Relaxed structures: amorphous Hf43Ti37Zr20 oxide

A learned potential made each cell by melting and quenching, and DFT then relaxed it at 0 K.

A cell of the glass, with its volume free (Hf14O66Ti12Zr7), relaxed in r2SCAN+rVV10:
99
Lattice="10.5544 0 0 0 10.5544 0 0 0 10.5544" pbc="T T T"
O 2.703 4.071 0.105
O 5.871 9.944 0.322
Ti 7.722 10.392 0.348
Ti 0.276 9.626 0.411
Ti 9.455 2.147 0.455
O 6.102 4.372 0.511
O 3.998 1.771 0.585
Hf 9.904 6.831 0.554
O 1.281 2.11 0.749
O 8.077 6.03 0.944
O 0.545 5.37 0.969
O 3.448 6.51 1.015
Ti 2.743 0.849 1.323
O 1.186 7.886 1.301
O 5.571 7.474 1.716
O 8.523 0.753 1.768
Zr 1.443 3.887 1.819
O 9.689 3.241 1.92
Ti 5.422 9.306 2.013
O 3.548 9.714 2.071
O 0.276 9.926 2.233
O 7.346 9.126 2.265
O 9.453 7.575 2.494
Zr 7.367 6.86 2.639
Ti 4.087 6.412 2.709
O 3.054 4.622 2.936
O 2.488 1.287 3.146
O 5.439 0.416 3.281
O 5.721 5.557 3.313
Hf 0.885 7.984 3.343
Zr 8.958 9.991 3.256
O 2.595 6.905 3.645
O 0.779 3.68 3.826
Hf 9.144 3.381 3.853
O 8.327 5.282 3.916
O 4.781 8.255 3.933
O 9.873 1.327 4.099
Hf 3.661 10.103 4.227
O 7.266 2.772 4.283
O 0.309 6.281 4.49
O 7.616 7.629 4.602
O 10.004 8.826 4.689
O 1.871 9.217 4.684
O 7.783 0.043 4.785
Hf 1.37 1.822 4.766
Hf 2.118 5.048 4.812
Ti 6.207 1.071 4.877
Zr 6.009 4.462 4.96
Ti 9.19 6.667 5.21
O 4.054 5.005 5.467
O 3.027 0.867 5.624
O 5.129 2.617 5.554
O 5.249 10.114 5.607
Hf 5.923 8.076 5.694
O 9.648 3.095 5.88
O 2.203 3.24 5.887
O 0.569 0.618 6.177
Zr 9.035 1.041 6.197
Ti 0.527 9.344 6.246
O 6.076 6.004 6.271
O 8.842 5.514 6.486
O 2.152 6.291 6.487
O 7.005 1.338 6.745
O 10.082 7.657 6.886
Zr 3.813 2.126 7.055
O 7.106 8.707 7.151
O 4.62 7.866 7.303
O 9.516 9.922 7.342
Hf 4.073 5.906 7.363
O 1.818 9.028 7.561
Hf 9.347 3.98 7.744
O 9.029 1.971 8.014
O 0.706 4.617 8.037
Hf 0.882 6.61 8.005
O 4.327 0.096 8.051
O 3.31 3.815 8.175
O 2.15 1.444 8.428
Hf 8.638 8.419 8.404
Ti 7.19 1.867 8.52
O 5.378 2.364 8.613
O 7.522 3.957 8.571
Ti 2.705 10.18 8.669
Hf 5.607 9.096 8.755
O 5.187 5.386 8.957
O 2.654 6.461 8.99
O 7.368 10.352 8.989
O 9.194 6.337 9.102
Hf 1.576 3.183 9.276
O 6.839 7.61 9.388
O 0.598 7.939 9.618
Hf 7.041 5.577 9.746
O 3.77 8.761 9.691
O 10.102 3.34 9.751
Zr 4.628 3.616 10.08
O 9.975 0.506 10.272
O 7.678 1.826 10.396
Ti 2.571 7.563 10.451
O 8.984 8.827 10.541
O 1.963 10.229 10.474

A cell of the glass, with its volume free (Hf14O64Ti12Zr6), relaxed in r2SCAN+rVV10:
96
Lattice="10.3474 0 0 0 10.3474 0 0 0 10.3474" pbc="T T T"
O 4.299 0.434 0.226
Ti 0.165 9.477 0.156
O 2.306 7.245 0.369
O 6.701 9.687 0.462
O 7.75 1.703 0.612
O 5.182 2.894 0.58
O 0.645 4.209 0.591
Hf 8.849 3.627 0.698
Hf 5.814 4.873 0.772
Hf 3.303 9.052 1.011
O 10.038 0.698 1.171
O 9.056 8.586 1.463
O 8.685 5.435 1.921
Hf 8.047 0.063 1.971
O 0.625 6.444 2.028
O 1.413 9.213 1.992
Zr 4.264 1.914 2.11
O 2.242 2.447 2.076
O 7.139 3.657 2.098
O 3.299 5.117 2.339
O 6.093 0.792 2.502
Hf 1.447 4.446 2.482
O 5.91 5.866 2.501
O 4.192 7.987 2.523
Ti 9.275 7.12 2.61
O 3.608 0.06 2.666
Zr 0.868 1.114 2.789
O 10.207 3.036 2.948
Ti 7.369 4.91 3.385
Hf 5.299 9.505 3.548
O 9.318 0.529 3.59
O 7.369 9.218 3.629
Hf 4.309 6.184 3.74
Ti 1.488 8.455 3.716
O 4.378 2.738 3.906
O 8.111 6.595 3.996
O 10.135 8.149 4.017
O 0.87 5.131 4.401
O 1.501 10.159 4.378
O 1.71 2.451 4.84
O 8.113 3.85 4.813
O 2.649 7.458 4.832
O 5.266 7.757 4.809
O 6.04 5.257 4.924
Ti 8.689 9.822 5.046
Hf 10.086 3.536 5.054
O 3.368 4.954 5.076
Ti 3.473 3.105 5.404
O 4.859 10.206 5.353
Hf 6.985 6.999 5.731
O 7.502 0.455 5.889
O 9.871 1.84 6.046
O 8.428 8.275 6.107
Hf 1.414 0.811 6.191
O 5.217 3.028 6.349
Hf 1.777 5.759 6.299
Ti 6.862 4.043 6.399
Hf 4.039 8.54 6.49
O 10.037 9.914 6.598
O 3.328 1.599 6.732
Hf 5.808 1.031 6.859
O 0.352 4.318 6.862
O 7.967 5.591 6.867
O 0.455 7.185 6.899
O 2.411 9.62 7.124
O 2.792 4.108 7.237
O 7.509 2.59 7.258
O 5.812 7.719 7.253
O 3.235 6.887 7.426
Ti 9.715 8.32 7.66
Zr 9.044 1.272 7.868
O 5.99 4.837 7.922
O 4.783 9.864 7.942
O 1.045 1.499 8.077
Hf 4.362 3.682 8.383
O 7.092 0.332 8.502
O 8.119 7.66 8.542
Zr 3.109 0.721 8.733
O 5.174 1.867 8.655
Zr 1.048 3.53 8.756
Ti 7.67 5.757 8.8
O 1.645 5.579 8.968
Zr 6.343 8.563 9.103
O 9.559 9.992 9.076
O 9.534 2.736 9.247
Ti 3.306 6.666 9.303
O 2.805 2.694 9.421
O 0.128 7.809 9.531
O 9.34 5.433 9.605
O 4.199 5.157 9.831
O 4.394 8.111 9.802
O 7.287 4.197 9.938
O 6.498 6.583 10.038
O 1.918 9.924 9.981
Ti 6.19 1.142 10.173
Ti 0.583 6.24 10.344

A cell of the glass, with its volume free (Hf14O66Ti12Zr7), relaxed in r2SCAN+rVV10:
99
Lattice="10.5643 0 0 0 10.5643 0 0 0 10.5643" pbc="T T T"
O 8.644 1.888 0.139
Ti 8.031 3.482 0.187
O 6.351 8.282 0.267
O 0.565 9.362 0.455
O 6.655 5.501 0.74
Ti 8.767 6.272 0.769
O 0.534 2.332 0.914
O 10.48 6.801 0.89
O 3.198 8.471 0.858
Hf 2.564 1.962 0.996
Hf 2.072 6.321 0.994
O 4.641 1.174 1.127
O 9.08 10.079 1.385
O 8.974 4.553 1.514
Ti 10.144 8.498 1.816
O 8.379 7.597 1.97
O 2.31 0.26 2.18
Hf 6.492 8.741 2.223
O 1.063 5.034 2.341
O 3.683 5.362 2.278
Ti 5.615 5.381 2.314
O 5.451 7.114 2.574
O 1.543 7.767 2.617
O 5.844 3.179 2.69
Zr 10.411 3.337 2.726
Ti 2.953 9.265 2.676
Ti 5.324 1.269 2.821
O 8.474 2.297 2.809
O 2.459 2.757 2.79
O 6.91 0.143 2.928
O 4.723 9.643 2.869
Hf 9.017 0.415 3.256
O 0.202 1.345 3.455
O 10.122 9.164 3.528
Hf 2.508 4.572 3.729
O 6.898 5.362 3.705
O 4.035 1.386 4.123
Hf 7.299 3.396 4.15
O 9.164 4.14 4.288
O 7.18 8.528 4.292
O 2.182 9.573 4.449
Zr 1.93 1.096 4.522
O 0.967 3.538 4.549
Hf 0.784 7.934 4.681
O 9.655 6.797 4.777
O 6.298 1.613 4.88
O 1.779 6.094 5.021
O 8.689 0.364 5.228
Hf 7.556 6.739 5.21
O 3.721 4.046 5.285
Zr 6.718 10.193 5.408
Zr 10.413 4.945 5.65
Ti 4.718 2.394 5.798
O 6.088 3.866 5.784
O 5.667 6.647 5.865
O 4.846 9.884 6.107
O 0.665 0.693 6.345
O 3.007 1.64 6.28
O 8.306 5.214 6.534
Zr 4.051 5.741 6.461
O 0.574 8.188 6.62
O 0.022 3.496 6.907
O 3.279 7.6 6.953
O 8.08 7.776 7.045
Hf 9.28 0.835 7.189
O 8.177 2.428 7.279
O 7.377 10.317 7.285
O 5.304 2.272 7.57
Ti 4.161 9.204 7.58
Zr 6.86 3.831 7.673
O 2.313 5.441 7.784
Ti 1.563 7.286 7.815
Hf 1.956 1.059 7.914
O 10.502 5.963 7.864
Ti 8.663 6.439 8.058
O 4.77 4.922 8.164
O 2.184 9.382 8.206
O 2.237 2.981 8.507
O 5.486 8.282 8.474
O 4.01 0.273 8.624
O 6.982 5.726 8.599
O 0.015 1.753 8.707
Hf 0.38 3.942 8.734
O 9.33 10.162 8.922
Zr 7.461 9.262 9.066
Ti 3.249 4.465 9.255
O 9.039 4.401 9.492
Hf 5.252 1.557 9.609
O 6.528 3.173 9.692
O 1.662 7.433 9.683
O 8.509 7.377 9.721
Hf 5.673 6.646 9.796
O 6.633 0.227 9.924
O 1.87 0.612 10.067
Ti 2.159 9.207 10.13
O 1.621 4.785 10.268
O 3.87 6.008 10.342
O 3.858 3.051 10.358
Hf 10.238 0.668 10.464

A cell of the glass, with its volume free (Hf14O64Ti12Zr6), relaxed in r2SCAN+rVV10:
96
Lattice="10.3979 0 0 0 10.3979 0 0 0 10.3979" pbc="T T T"
Zr 2.267 8.202 0.072
Ti 1.466 0.792 0.202
Zr 2.973 4.795 0.285
Hf 8.132 5.305 0.268
Hf 7.511 10.212 0.487
O 9.757 4.064 0.556
O 1.549 6.254 0.638
O 1.688 3.246 0.667
O 2.893 10.286 0.824
O 5.796 0.88 1.189
O 8.94 6.983 1.165
O 3.912 8.024 1.282
O 6.295 6.392 1.382
O 6.361 8.86 1.416
O 5.473 3.347 1.536
O 0.891 8.528 1.634
O 0.653 1.229 1.917
Ti 0.422 3.242 2.092
O 7.724 4.566 2.084
O 3.707 5.123 2.104
Ti 0.268 6.959 2.087
O 8.602 9.991 2.202
Zr 4.481 9.699 2.409
O 3.757 1.336 2.685
Hf 5.711 5.057 2.796
Zr 7.554 7.793 2.765
Ti 5.384 2.105 2.912
O 9.217 2.552 2.931
O 10.396 4.92 2.949
Ti 9.665 0.77 3.18
O 1.876 6.842 3.446
O 1.778 3.189 3.482
O 9.523 7.447 3.564
O 5.308 8.216 3.615
O 5.976 0.531 3.727
Hf 8.628 4.445 3.891
Zr 2.697 4.994 3.993
O 7.13 6.17 4.03
O 2.999 9.806 3.96
O 4.225 3.192 4.143
O 6.596 3.471 4.058
O 0.759 0.848 4.471
Hf 2.709 1.555 4.462
O 4.666 5.628 4.543
Ti 2.183 8.269 4.57
O 7.607 8.702 4.66
O 8.806 0.723 4.87
O 9.284 3.238 5.443
Hf 5.568 7.362 5.434
Hf 6.939 0.126 5.49
Hf 9.107 7.581 5.589
O 0.661 8.458 5.596
Ti 5.489 3.212 5.705
O 9.18 5.603 5.675
O 3.32 7.603 5.736
O 1.959 5.247 5.806
Ti 10.302 1.716 5.95
O 4.067 1.726 6.029
O 6.573 1.941 6.276
O 1.617 2.377 6.277
O 5.395 9.342 6.355
O 7.314 7.4 6.702
O 6.89 4.44 6.854
O 4.323 4.103 7.029
Ti 8.717 4.316 6.996
O 10.298 0.352 7.244
O 4.913 6.557 7.241
O 2.7 10.055 7.152
Zr 2.89 6.025 7.319
O 7.825 10.052 7.303
O 9.573 7.977 7.597
Hf 0.97 9.045 7.618
Hf 3.162 2.503 7.741
O 9.446 2.613 7.737
Ti 4.35 9.896 7.823
Ti 7.807 8.39 8.192
Hf 5.66 5.058 8.421
O 1.854 7.383 8.402
Ti 8.966 0.826 8.578
O 4.615 1.182 8.635
O 1.981 4.42 8.552
O 9.33 4.958 8.602
O 1.857 1.81 9.073
O 6.968 6.583 9.248
O 3.98 8.721 9.165
Hf 0.279 3.408 9.286
O 6.449 9.149 9.34
O 4.258 3.56 9.443
O 7.388 1.375 9.531
O 8.89 9.585 9.543
O 4.208 6.087 9.633
O 1.097 9.647 9.563
O 6.836 3.977 9.71
O 9.993 1.509 9.963
Hf 5.692 2.303 10.126
Hf 5.44 7.665 10.32

A cell of the glass, with its volume free (Hf14O66Ti12Zr7), relaxed in r2SCAN+rVV10:
99
Lattice="10.5894 0 0 0 10.5894 0 0 0 10.5894" pbc="T T T"
O 0.725 0.012 0.023
O 0.154 2.601 0
O 4.495 5.043 0.054
O 3.304 7.532 0.113
O 5.413 8.807 1.034
Hf 4.362 3.32 1.148
Hf 0.561 4.481 1.059
Hf 5.073 6.68 1.141
O 6.864 0.345 1.286
O 7.07 6.573 1.339
Zr 4.672 0.203 1.378
Hf 10.245 0.982 1.494
Zr 1.934 7.981 1.544
O 9.43 9.586 1.532
O 3.144 1.644 1.567
Zr 7.503 8.721 1.791
O 2.619 4.083 2.074
O 1.133 6.172 2.18
O 5.445 2.158 2.378
O 0.367 2.902 2.414
O 5.236 4.975 2.489
O 9.496 4.954 2.546
O 3.06 9.5 2.489
O 3.638 7.102 2.677
O 0.993 0.544 2.921
O 8.878 1.468 2.877
Zr 7.29 5.42 3.038
Hf 2.143 2.274 3.234
Hf 6.942 1.222 3.314
O 8.543 7.331 3.259
O 5.248 10.358 3.345
O 6.091 7.679 3.35
O 0.713 8.358 3.392
O 7.47 3.426 3.555
O 7.714 9.738 3.708
Zr 3.183 5.409 3.757
Hf 10.403 6.537 3.778
Ti 4.594 8.699 3.821
Zr 9.52 3.179 3.938
Hf 1.734 9.852 4.258
O 3.437 3.463 4.377
O 2.987 0.914 4.628
O 1.645 6.119 4.848
Ti 7.535 8.278 4.764
O 0.788 2.592 4.941
O 9.622 4.98 5.044
O 7.113 5.878 5.025
O 3.107 8.536 5.035
O 6.266 1.232 5.365
O 4.237 6.035 5.492
O 5.748 8.865 5.458
O 8.723 2.184 5.591
O 9.369 7.46 5.591
Zr 4.276 2.121 5.656
O 0.639 10.47 5.894
O 5.713 3.587 6.029
O 8.113 9.514 6.269
Ti 8.686 5.813 6.384
Ti 5.7 5.433 6.498
Ti 2.652 7.116 6.473
Ti 1.12 1.792 6.582
Ti 7.338 2.571 6.563
Hf 6.31 10.224 6.83
Hf 10.017 9.071 6.862
O 2.83 2.575 7.007
O 1.05 7.828 7.147
O 7.076 6.826 7.172
O 4.584 0.703 7.296
O 7.771 4.238 7.296
O 3.693 8.052 7.608
O 10.499 2.444 7.721
O 9.886 5.358 7.739
O 2.273 5.754 7.79
O 7.167 1.358 8.022
O 4.812 5.09 7.996
O 1.712 0.799 8.333
O 9.913 10.343 8.371
O 9.417 7.832 8.496
O 6.187 9.233 8.534
Hf 3.543 1.375 8.859
Hf 0.59 6.446 8.867
Ti 7.238 7.48 8.96
Ti 8.662 4.467 9.132
Ti 0.138 1.3 9.237
Ti 3.353 4.86 9.167
Hf 4.38 8.608 9.347
O 7.61 5.745 9.47
O 3.175 3.138 9.735
O 5.627 7.088 9.704
Ti 7.207 1.461 10.024
O 7.743 3.127 10.133
Hf 9.785 9.226 10.11
O 3.684 10.344 10.064
O 1.786 5.307 10.174
O 9.944 5.256 10.241
O 8.917 0.8 10.296
O 5.253 1.77 10.335
O 0.66 7.849 10.442
O 7.894 8.562 10.373

A cell of the glass, with its volume free (Hf14O66Ti13Zr6), relaxed in r2SCAN+rVV10:
99
Lattice="10.4495 0 0 0 10.4495 0 0 0 10.4495" pbc="T T T"
O 0.048 6.369 0.116
O 5.065 6.429 0.224
Hf 8.957 10.111 0.344
O 7.81 6.824 0.392
O 2.613 10.403 0.354
O 6.674 3.377 0.479
Hf 0.608 4.419 0.468
O 7.003 9.363 0.559
O 2.679 7.563 0.888
O 2.227 2.511 1.112
O 10.37 1.041 1.173
O 4.531 4.167 1.216
O 9.965 8.767 1.369
Ti 3.473 9.198 1.588
Hf 4.255 2.16 1.702
O 2.039 4.947 1.834
Ti 9.049 7.258 1.792
Zr 3.781 5.979 1.893
O 7.998 0.56 2.114
O 4.751 0.196 2.164
O 10.434 3.569 2.261
Hf 6.668 4.305 2.3
O 4.906 8.191 2.487
Zr 6.556 9.72 2.645
O 8.153 5.693 2.661
O 0.021 6.489 2.804
Zr 9.443 1.648 3.033
O 2.225 9.475 2.967
O 8.219 3.341 3.114
Ti 1.869 3.416 3.085
O 5.451 5.764 3.133
O 8.058 8.299 3.065
O 5.661 2.768 3.161
O 3.266 2.047 3.474
Ti 9.551 4.829 3.491
O 0.949 1.787 3.686
O 2.983 6.874 3.669
O 3.456 4.349 3.944
Hf 1.263 7.831 3.987
O 1.021 4.574 4.339
Ti 4.902 7.294 4.275
O 9.725 10.217 4.384
Zr 2.263 0.505 4.63
O 6.844 9.936 4.762
O 9.009 2.125 5.017
Hf 4.804 2.905 5.034
O 6.642 7.317 4.978
O 10.003 7.345 5.074
Hf 8.378 8.516 5.134
O 9.04 4.791 5.271
O 4.451 8.853 5.251
Ti 2.527 5.079 5.417
O 4.064 1.04 5.518
O 1.8 9.13 5.478
O 6.226 4.447 5.88
O 4.294 6.377 5.865
O 1.684 6.726 5.869
Ti 9.888 0.83 6.009
O 6.361 1.876 5.966
O 1.162 1.176 6.247
Hf 7.882 3.274 6.285
O 3.31 3.586 6.306
Hf 5.534 10.376 6.341
Ti 10.219 5.907 6.424
Hf 6.336 6.378 6.736
Hf 3.14 8.092 6.79
O 9.237 9.619 6.787
O 1.121 4.594 6.885
O 8.337 6.873 6.865
O 9.099 1.931 7.418
O 3.821 9.878 7.536
O 5.957 8.246 7.634
O 9.012 4.539 7.752
Hf 2.336 3.415 8.132
O 0.08 6.846 8.086
Ti 10.218 8.976 8.211
O 5.887 0.508 8.329
O 3.47 6.834 8.336
O 1.65 8.647 8.328
O 6.972 3.184 8.4
O 4.206 3.757 8.682
O 6.718 5.963 8.728
O 2.558 1.496 8.848
Ti 9.102 2.99 8.967
Ti 3.952 0.178 9.206
Hf 8.844 6.201 9.157
O 8.785 8.47 9.232
O 0.043 10.412 9.336
O 0.489 2.833 9.446
Ti 6.531 1.798 9.473
O 1.987 4.934 9.505
Hf 1.899 7 9.506
Zr 6.159 7.95 9.747
Zr 5.499 4.621 9.766
O 8.267 1.456 9.885
O 9.059 4.369 10.246
O 4.526 9.11 10.159
O 4.854 1.523 10.315
Ti 1.309 1.195 10.418
